Relaxed structures from a DFT study of a regular C-C bond near the interface of SiO2 on the polar faces of 4H-SiC (model 4)

They can include metastable forms and reference structures, such as a clean host or a free molecule. Learned potentials proposed many of the starting structures, and made any amorphous part.

A periodic cell (C92H8O62Si118, charge -2), relaxed in r2SCAN:
280
Lattice="11.0972 0 0 -0.4268 11.089 0 -0.2095 -0.4619 25.8273" pbc="T T T"
C 10.217 9.212 0.55
C 8.887 4.12 0.639
C 1.65 0.391 0.708
C 9.741 1.122 0.715
C 6.716 1.915 0.683
C 0.765 3.328 0.706
C 7.181 9.962 0.682
C 4.184 10.662 0.734
C 3.772 2.572 0.826
C 5.924 4.714 0.81
C 2.95 5.532 0.773
C -0.04 6.278 0.756
C 8.05 7.03 0.788
C 5.075 7.734 0.821
C 2.186 8.557 0.758
Si 6.32 0.148 1.261
Si 0.354 1.606 1.349
Si 8.455 2.37 1.303
Si 10.598 4.568 1.345
Si 1.684 6.785 1.309
Si 9.774 7.518 1.314
Si 0.81 9.743 1.314
Si 8.923 10.458 1.262
Si 3.354 0.839 1.381
Si 2.483 3.816 1.36
Si 7.631 5.302 1.377
Si 4.648 6.005 1.367
Si 6.775 8.237 1.386
Si 5.449 3.054 1.52
Si 3.844 8.968 1.514
C 6.353 0.127 3.192
C 0.369 1.599 3.231
C 8.477 2.348 3.209
C 10.609 4.555 3.232
C 1.668 6.788 3.217
C 9.773 7.524 3.216
C 0.802 9.724 3.21
C 8.918 10.46 3.178
C 3.36 0.844 3.264
C 5.483 3.058 3.348
C 2.496 3.812 3.252
C 7.631 5.292 3.26
C 4.659 6.017 3.262
C 6.782 8.255 3.263
C 3.816 8.985 3.343
Si 9.756 1.1 3.849
Si 1.644 0.361 3.875
Si 6.787 1.828 3.89
Si 3.762 2.573 3.918
Si 0.79 3.324 3.877
Si 8.911 4.059 3.877
Si 5.928 4.798 3.917
Si 2.935 5.539 3.874
Si -0.044 6.287 3.856
Si 8.068 7.023 3.879
Si 5.091 7.741 3.921
Si 2.081 8.496 3.885
Si 10.191 9.242 3.857
Si 7.208 9.986 3.852
Si 4.234 10.724 3.901
C 9.755 1.101 5.742
C -0.054 6.281 5.741
C 10.186 9.241 5.743
C 7.204 9.982 5.746
C 1.648 0.361 5.755
C 6.783 1.835 5.769
C 3.775 2.577 5.784
C 0.789 3.317 5.757
C 8.909 4.055 5.759
C 5.928 4.795 5.783
C 2.933 5.542 5.754
C 8.06 7.019 5.758
C 5.074 7.752 5.787
C 2.072 8.5 5.761
C 4.225 10.722 5.776
Si 8.057 0.608 6.407
Si 5.071 1.353 6.416
Si 2.067 2.087 6.405
Si 10.183 2.821 6.403
Si 7.206 3.561 6.414
Si 4.211 4.307 6.399
Si 1.222 5.046 6.382
Si 9.337 5.784 6.392
Si 6.351 6.521 6.408
Si 3.355 7.265 6.403
Si 0.364 8.006 6.398
Si 8.481 8.747 6.391
Si 5.501 9.485 6.411
Si 2.506 10.225 6.404
Si 10.61 10.963 6.388
C -0.064 -0.12 8.28
C 8.049 0.608 8.3
C 5.07 1.35 8.3
C 2.066 2.094 8.287
C 10.18 2.819 8.3
C 7.204 3.562 8.306
C 4.207 4.302 8.276
C 1.218 5.042 8.265
C 9.328 5.777 8.277
C 6.335 6.518 8.282
C 3.348 7.264 8.284
C 0.361 8.007 8.285
C 8.471 8.747 8.28
C 5.493 9.486 8.303
C 2.502 10.222 8.288
Si 1.652 0.368 8.918
Si 9.75 1.093 8.946
Si 6.774 1.841 8.946
Si 3.782 2.578 8.907
Si 0.788 3.329 8.927
Si 8.913 4.059 8.941
Si 5.91 4.792 8.917
Si 2.925 5.533 8.904
Si -0.057 6.271 8.902
Si 8.038 7.012 8.895
Si 5.056 7.754 8.922
Si 2.074 8.498 8.929
Si 10.181 9.248 8.915
Si 7.202 9.976 8.943
Si 4.206 10.716 8.942
C 1.657 0.376 10.788
C 9.746 1.089 10.847
C 6.779 1.843 10.838
C 3.786 2.578 10.773
C 0.788 3.334 10.818
C 8.921 4.062 10.838
C 5.906 4.783 10.795
C 2.926 5.52 10.769
C -0.046 6.271 10.768
C 8.031 7.01 10.755
C 5.058 7.754 10.796
C 2.09 8.497 10.802
C 10.192 9.254 10.788
C 7.207 9.979 10.836
C 4.212 10.716 10.827
Si 9.758 7.508 11.329
Si 3.365 0.875 11.437
Si 0.368 1.597 11.429
Si 5.467 3.059 11.446
Si 2.519 3.79 11.426
Si 7.609 5.286 11.414
Si 4.619 6.031 11.399
Si 1.663 6.765 11.422
Si 6.766 8.251 11.431
Si 0.818 9.734 11.435
Si 6.347 0.113 11.483
Si 8.484 2.342 11.494
Si 10.627 4.585 11.506
Si 3.794 8.986 11.502
Si 8.914 10.442 11.528
C 9.74 7.497 13.127
C 0.357 1.605 13.286
C 2.634 3.665 13.323
C 7.569 5.268 13.294
C 4.604 6.036 13.27
C 1.687 6.694 13.269
C 6.795 8.239 13.316
C 0.85 9.779 13.29
C 6.364 0.142 13.382
C 3.409 1.025 13.351
C 8.468 2.359 13.417
C 5.316 3.016 13.364
C 3.846 9.012 13.367
C 10.641 4.597 13.491
C 8.91 10.417 13.533
C 3.777 2.569 13.785
Si 8.101 7.013 13.81
Si 1.68 0.4 13.893
Si 5.814 4.782 13.888
Si 2.928 5.468 13.885
Si 5.09 7.736 13.907
Si 4.207 10.74 13.941
Si 9.781 1.097 14
Si 6.738 1.867 14.002
Si 0.853 3.291 13.961
Si 8.868 4.111 14.015
Si -0.029 6.484 13.979
Si 10.324 9.071 13.992
Si 7.14 9.94 14.047
Si 1.908 8.412 14.2
H 3.762 2.584 14.878
C 0.146 7.937 15.22
O 8.351 6.97 15.436
O 1.526 0.494 15.548
O 5.663 4.902 15.524
O 2.837 5.35 15.523
O 5.36 7.515 15.539
O 10.052 1.202 15.643
O 6.915 1.939 15.644
O 0.853 3.051 15.618
O 4.253 10.689 15.598
O 8.609 4.345 15.65
O 6.767 9.869 15.688
Si 0.463 1.561 16.169
H 0.246 8.027 16.29
Si 8.428 5.742 16.483
Si 5.601 6.219 16.49
Si 5.44 10.213 16.587
Si 2.889 5.507 17.113
Si 6.699 1.85 17.23
O 7.021 6.009 17.314
O 9.74 5.748 17.428
O 1.431 6.117 17.525
O 4.3 6.269 17.472
O 6.234 0.355 17.574
O 5.496 2.865 17.592
O 4.862 9.197 17.748
O 0.553 1.489 17.769
O 3.164 4.138 17.951
O 7.988 2.035 18.222
Si -0.042 6.216 18.212
O -0.374 7.762 18.606
Si 4.451 3.452 18.663
O 10.489 10.396 19.143
Si 0.231 0.891 19.221
Si 4.573 9.63 19.287
O 3.925 -0.255 19.453
O 3.749 2.303 19.516
O 0.053 5.243 19.536
Si -0.026 8.965 19.618
O 5.386 4.327 19.687
O 1.577 9.018 19.75
O 10.105 1.786 19.82
Si 8.486 1.976 19.774
O 5.945 10.006 20.004
O 1.578 0.948 20.127
Si 3.198 0.976 20.194
O 2.263 6.476 20.222
O 4.025 8.38 20.176
O 7.917 3.382 20.398
Si 2.528 8.031 20.606
O 7.947 0.765 20.729
Si 1.091 5.463 20.735
Si 6.434 3.895 20.855
O 8.242 9.271 20.931
O 10.581 8.526 21.105
Si 7.056 10.347 21.077
O 1.812 4.163 21.391
O 5.797 2.605 21.593
O 8.588 6.757 21.728
O 3.644 1.075 21.764
Si 9.156 8.273 21.8
O 6.547 5.146 21.874
O 0.4 6.19 22.011
O 2.15 8.22 22.19
Si 4.567 2.161 22.52
O 6.551 10.078 22.599
Si 7.499 6.109 22.747
Si 2.437 4.377 22.891
O 3.776 3.509 22.951
Si 1.39 7.035 23.014
O 2.612 5.958 23.287
O 6.639 7.381 23.366
O 9.182 8.58 23.406
Si 6.248 8.95 23.731
O 5.205 1.544 23.883
O 8.248 5.174 23.882
O 4.64 9.034 23.938
O 7.65 2.553 24.04
O 2.972 -0.345 24.138
O 1.01 1.438 24.105
O 10.118 3.24 24.087
O 1.455 3.94 24.07
O -0.018 10.069 24.072
O 0.326 7.475 24.154
Si 10.375 8.688 24.516
Si 8.654 3.728 24.58
Si 1.478 0.008 24.685
Si 0.474 2.847 24.693
Si 6.272 2.277 24.864
Si 3.469 9.625 24.875
O 7.04 9.466 25.048
O 5.745 3.839 25.214
O 2.455 8.328 25.186
H 9.537 0.67 25.443
H 2.778 5.08 25.51
H -0.253 5.8 25.489
H 7.802 6.57 25.525
H 3.627 2.121 25.56
H 4.807 7.277 25.556

A periodic cell (C92H8O62Si118, charge -1, net moment 1 μB), relaxed in r2SCAN:
280
Lattice="11.0972 0 0 -0.4268 11.089 0 -0.2095 -0.4619 25.8273" pbc="T T T"
C 8.886 4.118 0.642
C 10.215 9.211 0.55
C 1.647 0.39 0.708
C 9.74 1.12 0.716
C 6.713 1.914 0.684
C 0.763 3.327 0.708
C 7.177 9.961 0.681
C 4.182 10.662 0.738
C 3.77 2.572 0.826
C 5.922 4.713 0.809
C 2.948 5.531 0.774
C -0.042 6.276 0.757
C 8.047 7.029 0.787
C 5.072 7.733 0.822
C 2.184 8.557 0.762
Si 6.317 0.149 1.257
Si 0.353 1.605 1.345
Si 8.452 2.369 1.298
Si 10.595 4.567 1.342
Si 1.682 6.785 1.305
Si 9.772 7.517 1.309
Si 0.806 9.744 1.311
Si 8.922 10.456 1.258
Si 3.35 0.839 1.377
Si 2.481 3.814 1.356
Si 7.629 5.301 1.373
Si 4.646 6.004 1.363
Si 6.772 8.235 1.382
Si 5.446 3.054 1.516
Si 3.843 8.968 1.514
C 6.352 0.126 3.193
C 0.367 1.596 3.232
C 8.474 2.347 3.209
C 10.606 4.556 3.234
C 1.665 6.788 3.217
C 9.768 7.522 3.215
C 0.798 9.723 3.212
C 8.916 10.459 3.18
C 3.357 0.844 3.263
C 5.48 3.057 3.347
C 2.493 3.811 3.253
C 7.628 5.292 3.26
C 4.658 6.015 3.262
C 6.779 8.254 3.263
C 3.813 8.984 3.345
Si 9.754 1.102 3.843
Si 7.206 9.983 3.849
Si 1.645 0.36 3.87
Si 6.783 1.831 3.887
Si 3.761 2.572 3.913
Si 0.786 3.323 3.873
Si 8.907 4.06 3.875
Si 5.928 4.796 3.912
Si 2.935 5.54 3.868
Si -0.049 6.289 3.851
Si 8.066 7.023 3.875
Si 5.088 7.74 3.917
Si 2.079 8.496 3.886
Si 10.188 9.237 3.852
Si 4.232 10.724 3.897
C 9.756 1.101 5.739
C -0.053 6.282 5.74
C 10.188 9.241 5.742
C 7.205 9.983 5.744
C 1.649 0.362 5.754
C 6.784 1.835 5.77
C 3.777 2.576 5.782
C 0.79 3.318 5.754
C 8.909 4.054 5.759
C 5.928 4.797 5.781
C 2.933 5.542 5.75
C 8.06 7.018 5.758
C 5.077 7.752 5.784
C 2.075 8.5 5.763
C 4.226 10.722 5.774
Si 8.059 0.608 6.407
Si 5.074 1.351 6.415
Si 2.068 2.09 6.403
Si 10.185 2.822 6.4
Si 7.208 3.562 6.412
Si 4.212 4.307 6.397
Si 1.223 5.045 6.382
Si 9.339 5.782 6.39
Si 6.352 6.521 6.409
Si 3.359 7.265 6.399
Si 0.368 8.007 6.394
Si 8.482 8.748 6.389
Si 5.504 9.486 6.409
Si 2.51 10.225 6.4
Si 10.611 10.964 6.389
C -0.057 -0.118 8.279
C 8.057 0.61 8.3
C 5.077 1.35 8.3
C 2.073 2.096 8.285
C 10.186 2.82 8.299
C 7.21 3.563 8.303
C 4.214 4.304 8.273
C 1.224 5.043 8.263
C 9.335 5.78 8.277
C 6.341 6.52 8.284
C 3.358 7.264 8.281
C 0.368 8.008 8.283
C 8.479 8.748 8.278
C 5.502 9.486 8.3
C 2.511 10.226 8.286
Si 1.657 0.372 8.913
Si 9.757 1.095 8.946
Si 6.781 1.842 8.945
Si 3.788 2.581 8.905
Si 0.794 3.331 8.926
Si 8.919 4.059 8.938
Si 5.917 4.793 8.915
Si 2.932 5.532 8.899
Si -0.05 6.27 8.901
Si 8.045 7.014 8.895
Si 5.064 7.758 8.921
Si 2.082 8.498 8.92
Si 10.186 9.251 8.912
Si 7.21 9.977 8.941
Si 4.216 10.713 8.941
C 1.661 0.38 10.781
C 9.75 1.091 10.847
C 6.783 1.845 10.836
C 3.791 2.576 10.77
C 0.792 3.337 10.816
C 8.923 4.063 10.835
C 5.909 4.785 10.792
C 2.932 5.519 10.763
C -0.044 6.27 10.767
C 8.037 7.011 10.754
C 5.062 7.757 10.798
C 2.089 8.496 10.791
C 10.193 9.256 10.786
C 7.211 9.98 10.835
C 4.216 10.714 10.829
Si 9.762 7.51 11.333
Si 3.368 0.876 11.439
Si 0.371 1.601 11.427
Si 5.47 3.059 11.447
Si 2.523 3.789 11.424
Si 7.612 5.287 11.415
Si 4.623 6.03 11.401
Si 1.667 6.763 11.409
Si 6.774 8.25 11.43
Si 0.82 9.739 11.421
Si 6.352 0.119 11.481
Si 8.487 2.345 11.494
Si 10.628 4.583 11.505
Si 3.784 8.982 11.495
Si 8.915 10.444 11.529
C 9.745 7.501 13.134
C 0.356 1.608 13.282
C 2.636 3.665 13.321
C 7.571 5.271 13.293
C 4.604 6.034 13.269
C 1.694 6.697 13.254
C 6.79 8.242 13.315
C 0.855 9.787 13.27
C 6.359 0.135 13.378
C 3.408 1.026 13.352
C 8.467 2.36 13.416
C 5.317 3.015 13.363
C 3.806 8.997 13.387
C 10.645 4.598 13.489
C 8.912 10.419 13.534
C 3.779 2.571 13.784
Si 8.101 7.015 13.814
Si 1.677 0.408 13.889
Si 5.817 4.781 13.891
Si 2.93 5.465 13.885
Si 5.088 7.729 13.913
Si 4.201 10.74 13.95
Si 9.781 1.101 14.003
Si 6.736 1.864 14.005
Si 0.856 3.29 13.963
Si 8.869 4.113 14.017
Si -0.018 6.485 13.974
Si 10.334 9.081 13.985
Si 1.92 8.42 14.133
Si 7.14 9.94 14.052
H 3.764 2.586 14.878
C 0.213 7.959 15.201
O 8.371 6.974 15.435
O 1.519 0.484 15.542
O 5.66 4.901 15.524
O 2.831 5.371 15.52
O 5.359 7.511 15.539
O 10.053 1.206 15.642
O 6.916 1.931 15.642
O 0.861 3.045 15.615
O 8.608 4.348 15.647
O 4.25 10.677 15.601
O 6.765 9.866 15.687
Si 0.465 1.557 16.174
H 0.285 8.039 16.275
Si 8.434 5.744 16.486
Si 5.6 6.215 16.495
Si 5.441 10.209 16.596
Si 2.888 5.503 17.117
Si 6.701 1.848 17.233
O 7.024 6.012 17.309
O 9.751 5.747 17.418
O 1.432 6.115 17.527
O 4.298 6.267 17.472
O 6.235 0.353 17.574
O 5.496 2.863 17.584
O 0.558 1.482 17.77
O 4.863 9.192 17.751
O 3.167 4.129 17.94
O 7.99 2.034 18.22
Si -0.039 6.215 18.219
O -0.373 7.762 18.599
Si 4.452 3.445 18.661
O 10.488 10.394 19.143
Si 0.231 0.888 19.225
Si 4.57 9.625 19.294
O 3.921 -0.261 19.452
O 3.749 2.296 19.512
O 0.048 5.24 19.539
Si -0.028 8.963 19.618
O 5.386 4.322 19.684
O 10.106 1.786 19.818
Si 8.487 1.975 19.775
O 1.575 9.014 19.751
O 5.941 10.006 20.008
O 1.577 0.945 20.13
Si 3.197 0.971 20.194
O 2.256 6.471 20.227
O 4.023 8.373 20.179
O 7.917 3.381 20.397
Si 2.525 8.027 20.61
O 7.949 0.763 20.729
Si 1.084 5.458 20.74
Si 6.434 3.892 20.854
O 8.239 9.268 20.933
O 10.577 8.518 21.103
Si 7.056 10.347 21.079
O 1.806 4.158 21.396
O 5.8 2.6 21.591
O 8.582 6.752 21.728
O 3.644 1.072 21.764
Si 9.152 8.268 21.798
O 6.542 5.141 21.877
O 0.392 6.184 22.017
O 2.144 8.217 22.194
Si 4.568 2.159 22.515
O 6.551 10.077 22.603
Si 7.493 6.106 22.747
O 3.781 3.51 22.947
Si 2.44 4.374 22.892
Si 1.386 7.029 23.014
O 2.609 5.956 23.291
O 6.637 7.379 23.372
O 9.181 8.572 23.406
Si 6.249 8.948 23.731
O 5.202 1.543 23.884
O 8.242 5.175 23.887
O 4.641 9.031 23.947
O 7.653 2.549 24.045
O 2.971 -0.346 24.141
O 1.002 1.435 24.108
O 10.121 3.248 24.091
O 1.467 3.933 24.079
O -0.02 10.065 24.073
O 0.328 7.472 24.162
Si 10.373 8.684 24.512
Si 8.653 3.73 24.578
Si 1.475 0.005 24.681
Si 0.474 2.847 24.691
Si 6.271 2.276 24.859
Si 3.468 9.624 24.876
O 7.04 9.465 25.052
O 5.743 3.837 25.215
O 2.453 8.328 25.198
H 9.537 0.668 25.443
H 2.775 5.078 25.511
H -0.254 5.798 25.49
H 7.799 6.568 25.524
H 3.625 2.121 25.56
H 4.804 7.277 25.557

A periodic cell (C92H8O62Si118, charge -1, net moment 1 μB), relaxed in r2SCAN:
280
Lattice="11.0972 0 0 -0.4268 11.089 0 -0.2095 -0.4619 25.8273" pbc="T T T"
C 8.883 4.119 0.638
C 10.211 9.212 0.55
C 1.645 0.391 0.706
C 9.736 1.12 0.714
C 6.71 1.914 0.68
C 0.76 3.327 0.707
C 7.176 9.959 0.685
C 4.18 10.663 0.737
C 3.767 2.572 0.825
C 5.92 4.712 0.806
C 2.946 5.531 0.774
C -0.044 6.277 0.756
C 8.045 7.029 0.784
C 5.071 7.733 0.822
C 2.183 8.558 0.761
Si 6.315 0.148 1.256
Si 0.35 1.605 1.344
Si 8.449 2.369 1.295
Si 10.592 4.567 1.34
Si 1.679 6.785 1.304
Si 9.768 7.518 1.308
Si 0.804 9.744 1.308
Si 8.919 10.456 1.259
Si 3.348 0.839 1.376
Si 2.478 3.815 1.355
Si 7.626 5.301 1.37
Si 4.644 6.003 1.362
Si 6.771 8.234 1.384
Si 5.444 3.053 1.514
Si 3.842 8.968 1.513
C 6.351 0.126 3.192
C 0.364 1.597 3.23
C 8.471 2.347 3.207
C 10.603 4.556 3.231
C 1.663 6.788 3.216
C 9.765 7.523 3.213
C 0.796 9.724 3.21
C 8.913 10.459 3.179
C 3.356 0.844 3.262
C 5.478 3.057 3.345
C 2.491 3.811 3.251
C 7.625 5.292 3.258
C 4.656 6.015 3.261
C 6.777 8.254 3.264
C 3.811 8.984 3.344
Si 9.751 1.102 3.842
Si -0.053 6.29 3.848
Si 7.204 9.983 3.849
Si 1.643 0.361 3.868
Si 6.781 1.831 3.888
Si 3.76 2.572 3.913
Si 0.784 3.323 3.871
Si 8.904 4.06 3.873
Si 5.926 4.796 3.913
Si 2.933 5.54 3.867
Si 8.063 7.022 3.875
Si 5.087 7.74 3.916
Si 2.077 8.497 3.884
Si 10.185 9.237 3.851
Si 4.231 10.725 3.897
C 9.753 1.101 5.737
C 2.931 5.542 5.749
C -0.057 6.283 5.737
C 10.185 9.242 5.74
C 7.203 9.982 5.744
C 1.648 0.365 5.752
C 6.781 1.835 5.772
C 3.776 2.576 5.781
C 0.786 3.319 5.751
C 8.905 4.055 5.756
C 5.926 4.797 5.782
C 8.057 7.018 5.759
C 5.077 7.752 5.783
C 2.073 8.502 5.76
C 4.226 10.723 5.774
Si 8.058 0.607 6.407
Si 5.071 1.352 6.422
Si 2.068 2.095 6.402
Si 10.18 2.822 6.397
Si 7.205 3.561 6.414
Si 4.21 4.306 6.399
Si 1.219 5.047 6.379
Si 9.335 5.781 6.388
Si 6.349 6.52 6.414
Si 3.359 7.266 6.394
Si 0.365 8.008 6.389
Si 8.48 8.747 6.387
Si 5.503 9.485 6.409
Si 2.51 10.229 6.396
Si 10.61 10.966 6.387
C -0.054 -0.115 8.278
C 8.057 0.606 8.3
C 5.072 1.35 8.313
C 2.073 2.105 8.282
C 10.178 2.82 8.291
C 7.206 3.56 8.306
C 4.213 4.302 8.273
C 1.219 5.047 8.256
C 9.329 5.778 8.275
C 6.337 6.518 8.293
C 3.358 7.269 8.272
C 0.366 8.009 8.277
C 8.479 8.744 8.278
C 5.504 9.484 8.303
C 2.514 10.233 8.28
Si 1.662 0.385 8.906
Si 9.758 1.097 8.945
Si 3.782 2.587 8.929
Si 0.784 3.333 8.921
Si 8.914 4.058 8.941
Si 5.912 4.785 8.922
Si 2.93 5.533 8.889
Si -0.057 6.27 8.895
Si 8.044 7.011 8.9
Si 5.06 7.759 8.925
Si 2.083 8.505 8.9
Si 10.186 9.252 8.903
Si 7.213 9.974 8.94
Si 4.22 10.709 8.946
Si 6.781 1.837 8.95
C 2.931 5.529 10.736
C 1.675 0.4 10.773
C 9.756 1.091 10.846
C 6.786 1.834 10.84
C 3.778 2.591 10.802
C 0.771 3.342 10.791
C 8.913 4.065 10.839
C 5.904 4.774 10.801
C -0.056 6.274 10.761
C 8.037 7.007 10.764
C 5.059 7.757 10.813
C 2.082 8.509 10.769
C 10.195 9.26 10.778
C 7.219 9.97 10.837
C 4.224 10.7 10.843
Si 9.761 7.516 11.339
Si 0.379 1.623 11.421
Si 7.599 5.28 11.428
Si 4.611 6.014 11.402
Si 1.662 6.764 11.361
Si 6.776 8.244 11.434
Si 0.821 9.771 11.378
Si 6.366 0.107 11.485
Si 3.389 0.884 11.454
Si 8.494 2.342 11.496
Si 5.469 3.042 11.464
Si 2.475 3.827 11.47
Si 10.619 4.587 11.511
Si 3.765 8.969 11.486
Si 8.923 10.447 11.519
C 1.663 6.801 13.191
C 9.735 7.537 13.154
C 0.859 9.859 13.222
C 0.378 1.645 13.276
C 2.362 3.92 13.252
C 7.527 5.266 13.309
C 4.576 6.005 13.267
C 6.778 8.229 13.324
C 6.387 0.089 13.385
C 3.502 0.945 13.371
C 8.514 2.348 13.416
C 5.413 2.929 13.384
C 10.565 4.648 13.509
C 3.754 8.935 13.453
C 8.935 10.421 13.542
Si 2.855 5.513 13.85
Si 8.092 7.003 13.824
Si 1.721 0.48 13.882
C 4.176 2.203 13.947
Si 5.771 4.733 13.905
Si -0.012 6.51 13.935
Si 5.086 7.67 13.925
Si 1.894 8.473 13.943
Si 10.358 9.132 13.943
Si 9.823 1.111 14
Si 6.81 1.82 14.011
Si 0.814 3.371 13.951
Si 8.833 4.122 14.025
Si 4.235 10.679 13.977
Si 7.165 9.915 14.063
H 3.913 2.449 14.969
C 0.371 8.049 15.168
O 8.422 6.963 15.44
O 1.562 0.543 15.533
O 5.608 4.869 15.54
O 2.783 5.54 15.5
O 5.366 7.484 15.549
O 10.082 1.185 15.64
O 6.987 1.875 15.646
O 0.81 3.097 15.614
O 4.276 10.584 15.623
O 8.567 4.33 15.662
O 6.806 9.829 15.702
Si 0.481 1.598 16.167
H 0.347 8.107 16.25
Si 8.429 5.728 16.492
Si 5.581 6.185 16.508
Si 5.482 10.16 16.617
Si 2.877 5.505 17.096
Si 6.737 1.809 17.23
O 7.016 6.003 17.3
O 9.751 5.732 17.418
O 4.286 6.264 17.491
O 6.267 0.316 17.58
O 5.526 2.818 17.57
O 1.425 6.085 17.564
O 0.572 1.498 17.765
O 3.195 4.092 17.842
O 4.904 9.154 17.781
O 8.018 2.005 18.223
Si -0.05 6.206 18.234
Si 4.462 3.422 18.613
O -0.375 7.766 18.574
O 10.493 10.396 19.123
Si 0.24 0.89 19.213
Si 4.577 9.615 19.31
O 3.926 -0.267 19.431
O 3.737 2.295 19.479
O 5.386 4.308 19.643
O 0.014 5.253 19.569
Si -0.03 8.963 19.602
O 1.573 9.01 19.745
O 10.121 1.785 19.824
Si 8.501 1.971 19.78
O 5.931 10.019 20.041
O 1.585 0.934 20.121
Si 3.204 0.968 20.173
O 2.238 6.472 20.241
O 4.017 8.371 20.198
O 7.917 3.381 20.38
Si 2.515 8.028 20.618
O 7.962 0.767 20.744
Si 6.429 3.894 20.825
Si 1.065 5.464 20.759
O 8.238 9.269 20.933
O 10.572 8.508 21.082
Si 7.062 10.354 21.095
O 1.789 4.16 21.402
O 5.796 2.608 21.574
O 3.654 1.073 21.742
O 8.579 6.75 21.717
O 6.536 5.148 21.844
Si 9.152 8.263 21.791
O 0.382 6.187 22.041
O 2.133 8.223 22.2
Si 4.569 2.163 22.502
O 6.567 10.084 22.62
Si 7.485 6.103 22.73
O 3.775 3.508 22.938
Si 2.436 4.375 22.893
Si 1.385 7.032 23.028
O 2.61 5.957 23.293
O 6.633 7.377 23.36
O 9.187 8.565 23.398
Si 6.25 8.944 23.733
O 5.203 1.547 23.871
O 8.228 5.168 23.872
O 4.642 9.034 23.945
O 7.651 2.545 24.043
O 2.968 -0.347 24.139
O 1.001 1.437 24.106
O 10.119 3.251 24.088
O 1.467 3.935 24.084
O -0.025 10.068 24.072
O 0.331 7.476 24.177
Si 10.371 8.686 24.513
Si 8.649 3.729 24.572
Si 1.473 0.007 24.679
Si 0.472 2.849 24.691
Si 6.267 2.276 24.855
Si 3.467 9.625 24.874
O 7.043 9.447 25.057
O 5.74 3.837 25.212
O 2.456 8.327 25.197
H 9.534 0.667 25.442
H 2.773 5.079 25.511
H -0.258 5.798 25.489
H 7.795 6.569 25.521
H 3.622 2.121 25.558
H 4.804 7.278 25.557
